Relaxed structures: Pnma LaYO3(100) on I4/mmm Ba2ZrO4(001)

2 cells of LaYO3(100) on 6 of Ba2ZrO4(001), with [001] along [1-10]; the film is strained by +4.5% and +0.8% in the plane and −1.9% along its normal. The learned potential PET-MAD placed the film on the substrate, for up to three pairs of terminations. DFT then relaxed up to 6 Å on each side of the interface, with the rest of the substrate held and the rest of the film rigid, and the same atoms of each slab alone.

The interface (36 Ba, 24 La, 144 O, 24 Y and 18 Zr atoms), relaxed in r2SCAN+rVV10:
246
Lattice="4.1816 4.1816 0 -12.5449 12.5449 0 0 0 50.4" pbc="T T F"
O -0.012 4.186 7.218
O 4.17 4.186 7.218
O -4.193 8.367 7.218
O -0.012 8.367 7.218
O -8.375 12.549 7.218
O -4.193 12.549 7.218
Ba -2.087 2.093 7.336
Ba 2.094 2.093 7.336
Ba -6.269 6.275 7.336
Ba -2.087 6.275 7.336
Ba -10.451 10.457 7.336
Ba -6.269 10.457 7.336
Zr -0.003 0.002 9.282
O -0.007 2.093 9.288
Zr -4.185 4.184 9.282
O -2.095 4.179 9.285
Zr -0.003 4.184 9.282
O 2.086 4.179 9.285
O -4.188 6.275 9.288
O -0.007 6.275 9.288
Zr -8.366 8.366 9.282
O -6.277 8.36 9.285
Zr -4.185 8.366 9.282
O -2.096 8.36 9.285
O -8.37 10.456 9.288
O -4.188 10.457 9.288
O -10.459 12.542 9.285
Zr -8.366 12.547 9.282
O -6.277 12.542 9.285
O -8.37 14.638 9.288
Ba 2.088 2.091 11.29
Ba -2.094 6.273 11.29
Ba 2.088 6.273 11.29
Ba -6.276 10.454 11.29
Ba -2.094 10.454 11.29
Ba -6.276 14.636 11.29
O -0.005 0.008 11.432
O -4.187 4.19 11.432
O -0.005 4.19 11.432
O -8.369 8.371 11.432
O -4.187 8.371 11.432
O -8.369 12.553 11.432
O -2.091 2.091 13.895
O 2.091 2.091 13.895
O -6.272 6.272 13.895
O -2.091 6.272 13.895
O -10.454 10.454 13.895
O -6.272 10.454 13.895
Ba 0 0 14.031
Ba -4.182 4.182 14.031
Ba 0 4.182 14.031
Ba -8.363 8.363 14.031
Ba -4.182 8.363 14.031
Ba -8.363 12.545 14.031
Zr -2.091 2.091 16.014
O 0 2.091 16.014
Zr 2.091 2.091 16.014
O -2.091 4.182 16.014
O 2.091 4.182 16.014
Zr -6.272 6.272 16.014
O -4.182 6.272 16.014
Zr -2.091 6.272 16.014
O 0 6.272 16.014
O -6.272 8.363 16.014
O -2.091 8.363 16.014
Zr -10.454 10.454 16.014
O -8.363 10.454 16.014
Zr -6.272 10.454 16.014
O -4.182 10.454 16.014
O -10.454 12.545 16.014
O -6.272 12.545 16.014
O -8.363 14.636 16.014
Ba 0 0 17.996
Ba -4.182 4.182 17.996
Ba 0 4.182 17.996
Ba -8.363 8.363 17.996
Ba -4.182 8.363 17.996
Ba -8.363 12.545 17.996
O -2.091 2.091 18.132
O 2.091 2.091 18.132
O -6.272 6.272 18.132
O -2.091 6.272 18.132
O -10.454 10.454 18.132
O -6.272 10.454 18.132
O -8.395 16.628 20.525
O 0.086 4.255 20.572
O -4.295 12.504 20.627
O -8.292 12.601 20.577
Ba 2.03 6.282 20.72
O -4.067 8.364 20.736
Ba -10.428 14.645 20.684
Ba -6.258 14.582 20.696
Ba -2.114 6.348 20.815
O -0.119 8.379 20.763
Ba -6.194 10.434 20.757
Ba -2.075 10.41 20.839
O 0.012 2.058 22.52
O -10.446 12.537 22.547
O -2.052 4.193 22.564
O -6.301 8.339 22.614
O -8.31 10.48 22.575
Zr -12.516 12.522 22.601
Zr 0.015 4.132 22.669
O 2.113 4.156 22.662
Zr -8.354 8.407 22.728
Zr -8.378 12.536 22.658
O -8.358 14.622 22.692
O 0.003 6.24 22.813
O -4.164 10.503 22.837
O -6.289 12.559 22.779
Zr -4.121 4.182 22.892
Zr -4.204 8.381 22.942
O -4.111 6.263 22.983
O -2.054 8.369 23.106
Ba 2.285 6.07 24.535
Ba -10.416 14.59 24.607
Ba -6.383 14.727 24.581
Ba -1.847 6.108 24.728
Ba -6.383 10.637 24.665
O -12.405 12.6 24.726
O -0.032 3.883 24.804
Ba -6.372 6.373 24.863
O -4.743 8.568 24.86
O -8.438 8.771 24.895
O -8.604 12.451 24.855
O -3.55 3.953 24.966
O -1.641 8.105 26.747
O 2.109 4.908 26.812
O -3.896 10.78 26.841
O -7.482 14.54 26.853
O -10.784 14.046 27.143
La 0.765 7.161 27.349
La -4.901 12.959 27.335
O -6.721 11.432 27.436
Y -8.672 12.806 27.368
La -8.311 16.611 27.399
Y 0.555 3.536 27.467
O -4.763 7.312 27.492
Y -5.427 9.393 27.569
O -0.762 5.431 27.712
Y -2.742 6.593 27.823
La -2.104 9.938 28.165
O -1.24 2.727 28.715
O -3.614 4.765 28.742
O -9.394 10.915 28.665
O -7.25 8.724 28.766
O -4.445 9.874 29.415
O 1.472 3.702 29.464
O -2.277 7.646 29.547
O -8.453 13.571 29.471
O -12.039 12.659 29.958
La -7.473 11.045 30.159
La -1.064 4.669 30.262
Y 2.625 5.357 30.418
O -5.756 6.373 30.415
Y -6.773 14.756 30.356
Y -0.495 8.461 30.643
Y -3.666 11.656 30.581
O -5.719 12.663 30.714
La -10.333 14.315 30.741
O 0.529 6.397 30.807
La -4.155 8.063 30.917
O -0.801 2.896 31.737
O -2.974 5.059 31.735
O -7.074 9.169 31.737
O -9.246 11.332 31.735
O 2.254 4.007 32.295
O -1.84 8.122 32.302
O -4.019 10.28 32.295
O -8.112 14.394 32.302
La 1.141 7.01 33.233
O -4.722 7.414 33.16
La -5.131 13.283 33.233
O -10.995 13.687 33.16
Y 0.526 3.255 33.51
Y -2.606 6.39 33.507
Y -5.746 9.528 33.51
Y -8.878 12.662 33.507
La -2.177 9.953 33.778
La -8.449 16.225 33.778
O -0.498 5.368 33.851
O -6.77 11.64 33.851
O -1.197 2.499 34.72
O -3.376 4.659 34.711
O -7.469 8.772 34.72
O -9.648 10.931 34.711
O 1.85 3.616 35.282
O -2.245 7.727 35.276
O -4.422 9.888 35.282
O -8.518 14 35.276
O -5.725 6.412 36.142
O -11.997 12.684 36.142
La -1.132 4.724 36.218
La -7.405 10.996 36.218
Y 2.621 5.344 36.487
Y -0.519 8.48 36.485
Y -3.651 11.617 36.487
Y -6.792 14.752 36.485
O 0.505 6.368 36.833
La -4.085 8.056 36.761
O -5.767 12.641 36.833
La -10.357 14.329 36.761
O -0.801 2.896 37.697
O -2.974 5.059 37.695
O -7.074 9.169 37.697
O -9.246 11.332 37.695
O 2.254 4.007 38.255
O -1.84 8.122 38.262
O -4.019 10.28 38.255
O -8.112 14.394 38.262
La 1.13 7.003 39.167
La -5.142 13.275 39.167
O -4.681 7.456 39.278
O -10.954 13.729 39.278
Y 0.534 3.286 39.496
Y -2.578 6.4 39.493
Y -5.738 9.558 39.496
Y -8.85 12.672 39.493
La -2.204 9.93 39.785
La -8.476 16.203 39.785
O -0.523 5.343 39.895
O -6.796 11.616 39.895
O -1.215 2.354 40.545
O -3.522 4.656 40.544
O -7.488 8.626 40.545
O -9.794 10.928 40.544
O 1.954 3.688 41.226
O -2.18 7.816 41.228
O -4.318 9.96 41.226
O -8.452 14.089 41.228
O -5.817 6.319 42.187
O -12.089 12.592 42.187
La -0.994 4.87 42.322
La -7.267 11.142 42.322
Y 2.672 5.551 42.391
Y -0.315 8.536 42.395
Y -3.6 11.824 42.391
Y -6.587 14.808 42.395
La -4.226 7.908 42.491
La -10.498 14.181 42.491
O 0.616 6.478 42.694
O -5.657 12.75 42.694
O -0.104 2.84 43.185
O -3.027 5.76 43.184
O -6.377 9.113 43.185
O -9.3 12.033 43.184

The strained slab of Pnma LaYO3(100) alone (24 La, 72 O and 24 Y atoms), relaxed in r2SCAN+rVV10:
120
Lattice="4.1816 4.1816 0 -12.5449 12.5449 0 0 0 30.24" pbc="T T F"
O 2.218 4.696 6.939
O -1.163 8.077 6.946
O -4.053 10.966 6.939
O -7.436 14.351 6.948
O -4.595 7.532 7.417
O -10.867 13.805 7.417
La 1.009 6.861 7.636
La -5.263 13.133 7.636
Y 0.74 3.303 7.726
Y -2.553 6.594 7.728
Y -5.532 9.574 7.726
Y -8.825 12.867 7.728
La -2.036 10.096 7.808
La -8.309 16.37 7.807
O -0.585 5.269 7.896
O -6.857 11.541 7.895
O -1.105 2.578 8.89
O -3.271 4.745 8.889
O -7.377 8.85 8.889
O -9.543 11.017 8.889
O 1.709 3.624 9.576
O -2.23 7.551 9.585
O -4.564 9.897 9.577
O -8.502 13.819 9.588
O -5.735 6.391 10.239
O -12.008 12.662 10.238
La -1.14 4.715 10.336
La -7.413 10.988 10.335
Y 2.664 5.356 10.627
Y -0.498 8.517 10.623
Y -3.609 11.628 10.627
Y -6.77 14.789 10.622
O 0.56 6.411 10.811
O -5.712 12.684 10.811
La -4.082 8.046 10.952
La -10.354 14.318 10.952
O -0.79 2.897 11.861
O -2.962 5.06 11.859
O -7.062 9.169 11.861
O -9.235 11.332 11.859
O 2.265 4.008 12.419
O -1.828 8.122 12.426
O -4.007 10.28 12.419
O -8.1 14.394 12.426
O -4.711 7.414 13.284
O -10.983 13.687 13.284
La 1.153 7.01 13.357
La -5.119 13.283 13.357
Y 0.538 3.256 13.634
Y -2.594 6.39 13.631
Y -5.735 9.528 13.634
Y -8.867 12.662 13.631
La -2.165 9.953 13.903
La -8.437 16.225 13.903
O -0.486 5.368 13.975
O -6.758 11.641 13.975
O -1.185 2.5 14.844
O -3.364 4.659 14.835
O -7.458 8.772 14.844
O -9.637 10.932 14.835
O 1.862 3.616 15.406
O -2.233 7.728 15.4
O -4.41 9.889 15.406
O -8.506 14 15.4
La -1.121 4.724 16.342
O -5.713 6.412 16.266
La -7.393 10.996 16.342
O -11.986 12.684 16.266
Y 2.633 5.345 16.611
Y -0.507 8.48 16.609
Y -3.639 11.617 16.611
Y -6.78 14.753 16.609
La -4.073 8.057 16.885
La -10.346 14.329 16.885
O 0.517 6.369 16.957
O -5.755 12.641 16.957
O -0.79 2.897 17.821
O -2.962 5.06 17.819
O -7.062 9.169 17.821
O -9.235 11.332 17.819
O 2.265 4.008 18.38
O -1.828 8.122 18.387
O -4.007 10.28 18.38
O -8.1 14.394 18.387
La 1.142 7.003 19.291
La -5.131 13.275 19.291
O -4.669 7.457 19.402
O -10.942 13.729 19.402
Y 0.546 3.286 19.621
Y -2.566 6.4 19.617
Y -5.727 9.559 19.621
Y -8.838 12.672 19.617
La -2.192 9.931 19.91
La -8.464 16.203 19.91
O -0.511 5.344 20.02
O -6.784 11.616 20.02
O -1.204 2.354 20.669
O -3.51 4.656 20.668
O -7.476 8.626 20.669
O -9.782 10.928 20.668
O 1.966 3.688 21.35
O -2.168 7.817 21.352
O -4.307 9.96 21.35
O -8.44 14.089 21.352
O -5.805 6.32 22.311
O -12.078 12.592 22.311
La -0.983 4.87 22.446
La -7.255 11.142 22.446
Y 2.684 5.552 22.515
Y -0.303 8.536 22.519
Y -3.588 11.824 22.515
Y -6.575 14.808 22.519
La -4.214 7.909 22.615
La -10.487 14.181 22.615
O 0.627 6.478 22.818
O -5.645 12.751 22.818
O -0.093 2.84 23.309
O -3.016 5.761 23.308
O -6.365 9.113 23.309
O -9.288 12.033 23.308
